Relaxed structures from a DFT study of the bcc Mo(110) / 15 atomic planes of N-terminated rock-salt TiN(111) / bcc Mo(110) junction

They can include metastable forms and reference structures, such as a clean host or a free molecule. Learned potentials proposed many of the starting structures, and made any amorphous part.

The stack (Mo98N72Ti63), relaxed in r2SCAN under constraints:
233
Lattice="5.2111 0 0 -2.4472 13.4455 0 0 0 51" pbc="T T F"
Mo 3.786 0.672 6.5
Mo 0.936 2.017 6.5
Mo 3.297 3.361 6.5
Mo 0.446 4.706 6.5
Mo 2.807 6.05 6.5
Mo -0.043 7.395 6.5
Mo 2.318 8.74 6.5
Mo -0.533 10.084 6.5
Mo 1.828 11.429 6.5
Mo -1.022 12.773 6.5
Mo 0 0 8.73
Mo 2.361 1.345 8.73
Mo -0.489 2.689 8.73
Mo 1.871 4.034 8.73
Mo -0.979 5.378 8.73
Mo 1.382 6.723 8.73
Mo -1.468 8.067 8.73
Mo 0.893 9.412 8.73
Mo -1.958 10.756 8.73
Mo 0.403 12.101 8.73
Mo 3.311 3.359 10.947
Mo 0.457 4.712 10.944
Mo 2.803 6.066 10.944
Mo -0.064 7.416 10.943
Mo 3.801 0.661 10.955
Mo 0.951 2.009 10.955
Mo 2.292 8.752 10.952
Mo -0.55 10.086 10.962
Mo 1.823 11.422 10.962
Mo -1.014 12.762 10.958
Mo 4.194 5.393 13.144
Mo 0.073 0 13.181
Mo 2.46 1.338 13.17
Mo -0.393 2.683 13.173
Mo 1.913 4.034 13.177
Mo 1.302 6.738 13.156
Mo 3.653 8.079 13.185
Mo 0.824 9.424 13.209
Mo 3.232 10.773 13.216
Mo 0.434 12.116 13.205
Mo 4.33 1.152 15.49
Mo 1.759 2.659 15.51
Mo 4.43 4.177 15.506
Mo 1.929 5.721 15.517
Mo -0.559 7.218 15.486
Mo 2.061 8.699 15.462
Mo -0.602 10.174 15.47
Mo 1.938 11.641 15.475
Mo -0.717 13.115 15.477
N 2.645 1.128 16.749
N 0.069 2.608 16.739
N 2.733 4.1 16.722
N 0.197 5.605 16.702
N 2.875 7.145 16.699
N 0.279 8.663 16.718
N 2.859 10.155 16.738
N 0.217 11.638 16.748
N 2.8 13.108 16.752
Ti 1.026 4.116 17.95
Ti 3.67 5.616 17.93
Ti 1.089 7.118 17.928
Ti -1.5 8.619 17.944
Ti 0.96 1.142 17.974
Ti 3.594 2.624 17.962
Ti 1.111 10.122 17.962
Ti -1.495 11.62 17.98
Ti 1.11 13.105 17.984
N -0.719 4.132 19.145
N 1.919 5.626 19.134
N -0.662 7.12 19.131
N 1.959 8.617 19.138
N 4.442 1.146 19.167
N 1.858 2.64 19.156
N -0.639 10.113 19.151
N 1.972 11.607 19.162
N -0.626 13.1 19.169
Ti 2.704 1.146 20.399
Ti 0.121 2.641 20.397
Ti 2.753 4.139 20.394
Ti 0.174 5.636 20.389
Ti 2.803 7.129 20.387
Ti 0.216 8.62 20.39
Ti 2.834 10.112 20.396
Ti 0.237 11.6 20.401
Ti -2.361 13.093 20.402
N 0.978 1.146 21.621
N 3.602 2.639 21.615
N 1.019 4.132 21.607
N 3.648 5.624 21.602
N 1.065 7.117 21.6
N -1.521 8.611 21.603
N 1.098 10.106 21.611
N -1.496 11.603 21.618
N 1.121 13.097 21.622
Ti 4.46 1.147 22.836
Ti 1.874 2.64 22.835
Ti -0.712 4.131 22.828
Ti 1.912 5.62 22.823
Ti -0.675 7.11 22.82
Ti 1.948 8.604 22.82
Ti -0.642 10.099 22.824
Ti 1.979 11.596 22.833
Ti -0.61 13.095 22.837
N 2.723 1.14 24.049
N 0.136 2.635 24.049
N 2.762 4.13 24.047
N 0.176 5.622 24.044
N 2.8 7.114 24.042
N 0.212 8.605 24.042
N 2.834 10.098 24.043
N 0.243 11.593 24.045
N -2.347 13.089 24.048
Ti 0.987 1.137 25.268
Ti 3.61 2.63 25.268
Ti 1.023 4.125 25.268
Ti 3.649 5.619 25.268
Ti 1.063 7.112 25.268
Ti -1.524 8.607 25.268
Ti 1.099 10.1 25.268
Ti -1.491 11.593 25.268
Ti 1.13 13.089 25.268
N 4.464 1.139 26.492
N 1.874 2.632 26.494
N -0.714 4.124 26.494
N 1.91 5.615 26.492
N -0.676 7.108 26.488
N 1.95 8.602 26.487
N -0.636 10.097 26.487
N 1.986 11.593 26.488
N -0.604 13.089 26.49
Ti 2.729 1.138 27.711
Ti 0.139 2.633 27.716
Ti 2.761 4.127 27.716
Ti 0.174 5.617 27.713
Ti 2.798 7.107 27.708
Ti 0.213 8.597 27.701
Ti 2.838 10.09 27.699
Ti 0.25 11.587 27.699
Ti -2.34 13.086 27.702
N 0.989 1.131 28.924
N 3.608 2.626 28.932
N 1.021 4.12 28.935
N 3.649 5.613 28.934
N 1.067 7.106 28.929
N -1.516 8.598 28.921
N 1.109 10.091 28.915
N -1.482 11.585 28.913
N 1.136 13.08 28.917
Ti 4.464 1.125 30.139
Ti 1.871 2.617 30.145
Ti -0.717 4.108 30.148
Ti 1.912 5.601 30.147
Ti -0.667 7.098 30.142
Ti 1.964 8.595 30.138
Ti -0.618 10.091 30.137
Ti 2.001 11.589 30.134
Ti -0.597 13.082 30.134
N 2.726 1.124 31.384
N 0.127 2.62 31.396
N 2.748 4.117 31.404
N 0.167 5.611 31.402
N 2.805 7.105 31.392
N 0.228 8.597 31.38
N 2.856 10.091 31.369
N 0.265 11.583 31.366
N -2.332 13.076 31.372
Ti 0.976 1.114 32.571
Ti 3.587 2.617 32.59
Ti 0.997 4.119 32.607
Ti 3.626 5.621 32.606
Ti 1.058 7.121 32.587
Ti -1.509 8.614 32.574
Ti 1.126 10.096 32.562
Ti -1.469 11.578 32.552
Ti 1.136 13.063 32.555
N 4.442 1.083 33.796
N 1.809 2.573 33.815
N 4.42 4.089 33.836
N 1.885 5.63 33.834
N -0.65 7.137 33.814
N 2.016 8.63 33.797
N -0.558 10.111 33.786
N 2.052 11.577 33.783
N -0.575 13.045 33.787
Mo 0.15 5.513 35.018
Mo 2.862 7.057 35.03
Mo 0.325 8.577 35.024
Mo 2.968 10.085 35.044
Mo 2.694 1.065 35.065
Mo 0.03 2.539 35.073
Mo 2.64 4.02 35.052
Mo 0.36 11.569 35.058
Mo -2.293 13.044 35.06
Mo 4.081 0.475 37.321
Mo 1.279 1.823 37.327
Mo 3.664 3.169 37.35
Mo -0.779 12.578 37.334
Mo 0.806 4.511 37.38
Mo 3.128 5.854 37.395
Mo 0.198 7.213 37.361
Mo 2.5 8.565 37.363
Mo -0.356 9.911 37.367
Mo 2.03 11.249 37.358
Mo 2.655 1.163 39.577
Mo -0.186 2.498 39.585
Mo 2.172 3.833 39.595
Mo -0.695 5.182 39.595
Mo 1.649 6.536 39.594
Mo -1.205 7.89 39.592
Mo 1.154 9.239 39.584
Mo -1.696 10.588 39.583
Mo 0.672 11.932 39.581
Mo -2.166 13.273 39.577
Mo 4.064 0.493 41.809
Mo 1.214 1.838 41.809
Mo 3.575 3.182 41.809
Mo 0.724 4.527 41.809
Mo 3.085 5.871 41.809
Mo 0.235 7.216 41.809
Mo 2.596 8.561 41.809
Mo -0.255 9.905 41.809
Mo 2.106 11.25 41.809
Mo -0.744 12.594 41.809
Mo 2.639 1.165 44.04
Mo -0.211 2.51 44.04
Mo 2.149 3.855 44.04
Mo -0.701 5.199 44.04
Mo 1.66 6.544 44.04
Mo -1.19 7.888 44.04
Mo 1.171 9.233 44.04
Mo -1.68 10.577 44.04
Mo 0.681 11.922 44.04
Mo -2.169 13.266 44.04

One of the parted halves (Mo49N72Ti63), relaxed in r2SCAN with the first 20 atoms held:
184
Lattice="5.2111 0 0 -2.4472 13.4455 0 0 0 51" pbc="T T F"
Mo 3.786 0.672 6.5
Mo 0.936 2.017 6.5
Mo 3.297 3.361 6.5
Mo 0.446 4.706 6.5
Mo 2.807 6.05 6.5
Mo -0.043 7.395 6.5
Mo 2.318 8.74 6.5
Mo -0.533 10.084 6.5
Mo 1.828 11.429 6.5
Mo -1.022 12.773 6.5
Mo 0 0 8.73
Mo 2.361 1.345 8.73
Mo -0.489 2.689 8.73
Mo 1.871 4.034 8.73
Mo -0.979 5.378 8.73
Mo 1.382 6.723 8.73
Mo -1.468 8.067 8.73
Mo 0.893 9.412 8.73
Mo -1.958 10.756 8.73
Mo 0.403 12.101 8.73
Mo 0.459 4.709 10.945
Mo 2.809 6.063 10.947
Mo -0.061 7.416 10.944
Mo 3.799 0.661 10.957
Mo 0.951 2.008 10.957
Mo 3.31 3.357 10.951
Mo 2.291 8.756 10.95
Mo -0.554 10.09 10.961
Mo 1.818 11.425 10.964
Mo -1.019 12.763 10.961
Mo 1.311 6.74 13.149
Mo 0.059 0.007 13.191
Mo 2.452 1.34 13.173
Mo -0.39 2.683 13.172
Mo 1.935 4.032 13.183
Mo 4.218 5.389 13.157
Mo 3.652 8.08 13.178
Mo 0.813 9.425 13.205
Mo 3.214 10.773 13.218
Mo 0.416 12.12 13.213
Mo 4.245 1.106 15.488
Mo 1.664 2.606 15.509
Mo 4.325 4.119 15.511
Mo 1.809 5.661 15.515
Mo -0.676 7.174 15.503
Mo 1.988 8.658 15.465
Mo -0.664 10.134 15.47
Mo 1.877 11.602 15.478
Mo -0.787 13.074 15.48
N -0.026 2.565 16.749
N 2.629 4.056 16.733
N 0.091 5.553 16.714
N 2.772 7.085 16.703
N 0.202 8.612 16.714
N 2.786 10.111 16.738
N 2.559 1.091 16.757
N 0.146 11.596 16.75
N 2.723 13.071 16.757
Ti 3.575 5.571 17.947
Ti 0.999 7.071 17.938
Ti 3.623 8.573 17.95
Ti 0.873 1.101 17.988
Ti 3.501 2.584 17.975
Ti 0.931 4.071 17.965
Ti 1.026 10.074 17.967
Ti -1.579 11.575 17.986
Ti 1.026 13.063 17.993
N 1.826 5.581 19.145
N -0.752 7.076 19.139
N 1.872 8.571 19.144
N 4.353 1.103 19.177
N 1.767 2.595 19.168
N 4.399 4.088 19.156
N -0.724 10.068 19.156
N 1.887 11.563 19.168
N -0.712 13.056 19.176
Ti 2.616 1.101 20.406
Ti 0.03 2.598 20.404
Ti 2.662 4.094 20.4
Ti 0.082 5.591 20.394
Ti 2.713 7.085 20.391
Ti 0.126 8.577 20.394
Ti 2.747 10.069 20.399
Ti 0.151 11.558 20.406
Ti 2.764 13.049 20.409
N 0.889 1.101 21.63
N 3.513 2.595 21.625
N 0.929 4.088 21.618
N 3.558 5.581 21.612
N 0.976 7.074 21.609
N 3.601 8.567 21.611
N 1.01 10.061 21.617
N -1.584 11.557 21.625
N 1.033 13.053 21.63
Ti 4.371 1.099 22.848
Ti 1.785 2.594 22.847
Ti 4.411 4.086 22.842
Ti 1.824 5.577 22.836
Ti -0.763 7.068 22.834
Ti 1.86 8.561 22.834
Ti -0.731 10.055 22.837
Ti 1.89 11.55 22.845
Ti -0.699 13.048 22.849
N 2.634 1.095 24.06
N 0.048 2.59 24.059
N 2.673 4.085 24.058
N 0.087 5.578 24.055
N 2.711 7.071 24.054
N 0.123 8.563 24.054
N 2.744 10.056 24.057
N 0.154 11.55 24.059
N 2.775 13.045 24.06
Ti 0.9 1.093 25.278
Ti 3.523 2.587 25.277
Ti 0.935 4.081 25.276
Ti 3.56 5.575 25.275
Ti 0.973 7.069 25.275
Ti 3.597 8.563 25.276
Ti 1.008 10.056 25.277
Ti -1.579 11.55 25.279
Ti 1.043 13.045 25.279
N 4.375 1.092 26.496
N 1.788 2.587 26.495
N 4.411 4.08 26.494
N 1.824 5.573 26.493
N -0.763 7.066 26.492
N 1.86 8.56 26.492
N -0.728 10.054 26.493
N 1.895 11.548 26.494
N -0.694 13.043 26.495
Ti 2.64 1.089 27.721
Ti 0.053 2.584 27.721
Ti 2.677 4.078 27.721
Ti 0.089 5.572 27.72
Ti 2.712 7.065 27.719
Ti 0.124 8.558 27.718
Ti 2.747 10.052 27.719
Ti 0.158 11.546 27.719
Ti 2.78 13.041 27.721
N 0.904 1.088 28.943
N 3.527 2.582 28.943
N 0.94 4.076 28.942
N 3.563 5.57 28.942
N 0.976 7.064 28.942
N 3.599 8.558 28.942
N 1.01 10.051 28.942
N -1.578 11.545 28.943
N 1.045 13.039 28.943
Ti 4.378 1.09 30.178
Ti 1.79 2.583 30.178
Ti 4.413 4.077 30.178
Ti 1.825 5.57 30.178
Ti -0.763 7.063 30.177
Ti 1.86 8.558 30.178
Ti -0.728 10.052 30.179
Ti 1.896 11.548 30.179
Ti -0.692 13.042 30.177
N 2.642 1.087 31.299
N 0.054 2.581 31.299
N 2.677 4.075 31.299
N 0.09 5.569 31.299
N 2.713 7.063 31.298
N 0.125 8.557 31.298
N 2.748 10.051 31.298
N 0.16 11.544 31.298
N 2.783 13.038 31.298
Ti 0.893 1.109 32.841
Ti 3.516 2.603 32.842
Ti 0.928 4.097 32.842
Ti 3.551 5.59 32.841
Ti 0.963 7.084 32.841
Ti 3.586 8.578 32.841
Ti 0.998 10.072 32.842
Ti -1.589 11.566 32.842
Ti 1.034 13.06 32.841
N 4.373 1.098 33.593
N 1.785 2.592 33.593
N 4.408 4.087 33.593
N 1.82 5.581 33.593
N -0.768 7.074 33.593
N 1.855 8.568 33.593
N -0.733 10.062 33.593
N 1.891 11.556 33.593
N -0.697 13.05 33.592

One of the parted halves (Mo50), relaxed in r2SCAN with the first 20 atoms held:
50
Lattice="5.2111 0 0 -2.4472 13.4455 0 0 0 51" pbc="T T F"
Mo 4.064 0.493 41.809
Mo 1.214 1.838 41.809
Mo 3.575 3.182 41.809
Mo 0.724 4.527 41.809
Mo 3.085 5.871 41.809
Mo 0.235 7.216 41.809
Mo 2.596 8.561 41.809
Mo -0.255 9.905 41.809
Mo 2.106 11.25 41.809
Mo -0.744 12.594 41.809
Mo 2.639 1.165 44.04
Mo -0.211 2.51 44.04
Mo 2.149 3.855 44.04
Mo -0.701 5.199 44.04
Mo 1.66 6.544 44.04
Mo -1.19 7.888 44.04
Mo 1.171 9.233 44.04
Mo -1.68 10.577 44.04
Mo 0.681 11.922 44.04
Mo -2.169 13.266 44.04
Mo 2.638 1.165 35.213
Mo -0.212 2.513 35.213
Mo 2.149 3.854 35.213
Mo -0.701 5.201 35.213
Mo 1.66 6.543 35.213
Mo -1.191 7.89 35.213
Mo 1.17 9.232 35.213
Mo -1.68 10.578 35.213
Mo 0.68 11.922 35.213
Mo -2.17 13.268 35.213
Mo 4.064 0.493 37.336
Mo 1.214 1.838 37.337
Mo 3.575 3.183 37.336
Mo 0.724 4.527 37.337
Mo 3.085 5.872 37.336
Mo 0.235 7.216 37.337
Mo 2.596 8.561 37.336
Mo -0.255 9.905 37.337
Mo 2.106 11.25 37.336
Mo -0.744 12.595 37.337
Mo 2.639 1.166 39.578
Mo -0.212 2.51 39.579
Mo 2.149 3.855 39.578
Mo -0.701 5.199 39.578
Mo 1.66 6.544 39.579
Mo -1.191 7.888 39.578
Mo 1.17 9.233 39.578
Mo -1.68 10.577 39.578
Mo 0.681 11.922 39.578
Mo -2.169 13.266 39.578
